Relaxed structures from a DFT study of the aqueous cleavage of the Si-O bond of Si(OH)2F-OSi(OH)3 (a cluster model of SiO2) by H3PO4 with H3O⁺; 3 further explicit waters, its parts already together

They can include metastable forms and fragments. Learned potentials proposed many of the starting structures.

The reactants' complex (1 F, 17 H, 14 O, 1 P and 2 Si atoms, charge +1, singlet), relaxed in B3LYP-D4 in a continuum of water:
35
pbc="F F F"
O 3.249 -0.977 -2.176
Si 2.124 -0.581 -1.073
O 0.588 -0.633 -1.616
O 2.22 -1.71 0.12
O 2.365 0.922 -0.528
Si 2.057 2.168 0.465
O 1.115 3.238 -0.297
O 1.505 1.706 1.912
F 3.481 2.852 0.746
O -1.315 0.922 -0.78
P -1.86 0.655 0.663
O -0.758 0.325 1.632
O -2.681 1.924 1.032
O -2.958 -0.458 0.616
O 0.128 -2.065 1.682
O -0.72 -2.858 -2.246
O -1.858 -2.838 0.221
O -1.188 4.075 0.939
H 3.471 -0.359 -2.889
H 0.161 -1.489 -1.903
H 3.079 -1.947 0.504
H 0.302 3.579 0.151
H 0.646 1.207 1.91
H -0.574 0.316 -1.105
H -0.605 -2.514 1.133
H -2.15 2.787 1.016
H 0.955 -2.026 1.11
H -0.196 -1.092 1.752
H -2.608 -1.391 0.46
H -0.176 -3.641 -2.438
H -1.305 -2.758 -3.015
H -2.364 -3.641 0.425
H -1.527 -2.932 -0.71
H -1.603 4.813 0.461
H -0.998 4.423 1.827

The products' complex (1 F, 17 H, 14 O, 1 P and 2 Si atoms, charge +1, singlet), relaxed in B3LYP-D4 in a continuum of water:
35
pbc="F F F"
O 0.545 -0.671 -1.672
Si 2.088 -0.473 -1.14
O 3.143 -1.369 -1.998
O 2.465 1.102 -1.276
O 2.225 -0.921 0.427
Si 0.56 1.827 1.793
O 1.761 0.911 2.327
O 1.009 2.742 0.532
F 0.086 2.739 3.014
O -1.388 0.913 -1.066
P -1.974 0.839 0.376
O -0.746 0.915 1.371
O -2.806 2.15 0.535
O -2.79 -0.361 0.689
O 0.567 -2.587 1.754
O -0.802 -2.981 -1.938
O -1.71 -2.676 0.497
O -1.221 4.128 -0.254
H 0.14 -1.568 -1.803
H 3.187 -1.269 -2.961
H 1.979 1.773 -0.75
H 2.089 0.207 1.708
H 0.315 3.321 0.124
H -0.635 0.275 -1.311
H 0.915 -3.478 1.928
H -2.321 2.981 0.237
H 0.496 -2.164 2.627
H 1.641 -1.621 0.819
H -0.847 -2.647 1.033
H -0.308 -3.81 -2.053
H -1.445 -2.956 -2.666
H -1.434 -2.817 -0.466
H -2.157 -1.755 0.573
H -1.315 4.985 0.194
H -1.315 4.319 -1.202

An intermediate (1 F, 17 H, 14 O, 1 P and 2 Si atoms, charge +1, singlet), relaxed in B3LYP-D4 in a continuum of water:
35
pbc="F F F"
O 0.953 -3.191 -2.341
Si 0.59 -2.042 -1.242
O -0.718 -1.16 -1.688
O 0.152 -2.838 0.131
O 1.87 -1.069 -1.077
Si 2.338 0.355 -0.369
O 3.281 0.374 1.017
O 1.683 1.77 -1.021
F 3.71 0.476 -1.356
O -0.302 2.322 1.706
P 0.409 0.927 2.023
O 1.693 1.274 2.867
O -0.585 0.126 2.791
O 0.874 0.283 0.716
O -0.694 1.443 -1.962
O -2.429 1.907 -0.121
O -2.945 -0.801 -0.22
O -1.685 -1.883 1.747
H 1.567 -2.987 -3.063
H -1.575 -1.187 -1.185
H 0.68 -3.591 0.441
H 4.232 0.489 0.874
H 2.244 2.188 -1.693
H 0.258 2.974 1.245
H 2.513 0.991 2.362
H -2.299 -1.482 1.04
H -3.094 2.604 -0.239
H -0.707 0.432 -1.981
H 0.224 1.682 -1.579
H -1.401 1.709 -1.27
H -1.879 2.169 0.647
H -2.919 0.185 -0.151
H -3.847 -1.048 -0.479
H -0.958 -2.33 1.214
H -1.236 -1.072 2.216

An intermediate (1 F, 17 H, 14 O, 1 P and 2 Si atoms, charge +1, singlet), relaxed in B3LYP-D4 in a continuum of water:
35
pbc="F F F"
O 2.148 -2.046 -1.36
Si 1.845 -0.469 -1.203
O 3.254 0.299 -1.423
O 0.636 0.034 -2.196
O 1.232 -0.181 0.327
Si 0.709 1.483 1.183
O 1.462 0.885 2.513
O 1.469 2.17 -0.107
F 0.273 2.955 1.892
O -1.499 1.377 -1.4
P -2.046 0.858 -0.02
O -0.88 0.984 1.01
O -3.146 1.874 0.39
O -2.594 -0.526 -0.071
O 0.657 -2.241 1.795
O -0.104 -3.446 -1.992
O -1.369 -2.712 0.174
O -2.223 4.066 1.332
H 1.394 -2.636 -1.609
H 3.258 1.239 -1.172
H 0.771 0.044 -3.157
H 1.409 1.446 3.301
H 1.441 3.137 -0.158
H -0.724 0.864 -1.772
H 1.333 -2.939 1.841
H -2.808 2.785 0.733
H 0.449 -2.006 2.716
H 1.059 -0.991 0.914
H -0.628 -2.582 0.842
H -0.046 -4.412 -2.074
H -0.488 -3.136 -2.83
H -0.933 -2.982 -0.699
H -1.852 -1.8 0.055
H -2.158 4.776 0.673
H -1.299 3.829 1.551
